Relaxed point defects in BaS (Fm-3m)

Each is one defect in a periodic cell, named by the atoms that it adds and removes. Nearby atoms may have rearranged, and its site needn't be the most stable one. Unless it was free, the lattice is the bulk crystal's, which may come from another functional.

Ba in place of one S atom (Ba28S26, charge -1, atomic moments summing to 0.4 μB), relaxed in r2SCAN:
54
Lattice="9.6397 0 -9.6397 0 9.6397 -9.6397 9.6397 9.6397 0" pbc="T T T"
Ba 16.052 16.061 -19.264
Ba 9.644 6.447 -16.068
S 9.618 9.629 -16.07
Ba 12.855 12.854 -16.067
S 16.092 16.078 -16.065
Ba 16.067 19.26 -16.068
S 9.639 6.418 -12.853
Ba 12.855 6.446 -12.855
S 6.43 9.647 -12.853
Ba 9.66 9.646 -12.871
S 16.054 12.854 -12.87
Ba 9.659 16.06 -12.871
Ba 16.05 16.062 -12.872
Ba 12.855 19.259 -12.855
Ba 9.634 3.214 -12.844
S 12.858 9.623 -12.827
Ba 6.432 12.853 -12.849
S 9.625 12.853 -12.839
S 12.857 16.081 -12.828
Ba 12.837 12.851 -12.75
Ba 6.437 3.213 -9.651
S 12.854 6.443 -9.669
S 3.214 9.626 -9.667
S 6.446 12.854 -9.656
S 9.656 3.213 -9.625
Ba 3.215 6.447 -9.641
S 6.43 6.418 -9.643
Ba 9.66 6.421 -9.623
Ba 0.02 9.645 -9.624
Ba 6.412 9.646 -9.624
S 9.641 9.648 -9.641
Ba 12.856 9.62 -9.641
S 16.071 9.649 -9.643
Ba 9.639 12.854 -9.646
S 12.858 12.854 -9.645
S 9.64 16.06 -9.642
Ba 3.216 3.214 -6.427
S 6.43 3.214 -6.429
Ba 9.528 3.216 -6.409
S 3.215 6.432 -6.428
Ba 6.428 6.447 -6.428
S 9.616 6.439 -6.429
Ba 12.853 6.488 -6.43
Ba 3.218 9.58 -6.425
S 6.455 9.627 -6.426
Ba 9.643 9.619 -6.427
S 12.856 9.635 -6.427
Ba 6.542 12.851 -6.446
S 9.64 12.853 -6.426
S 3.213 3.212 -3.21
S 6.43 6.418 -3.214
Ba 6.411 9.645 -3.232
S 9.64 9.648 -3.213
Ba 3.234 3.217 -0.105
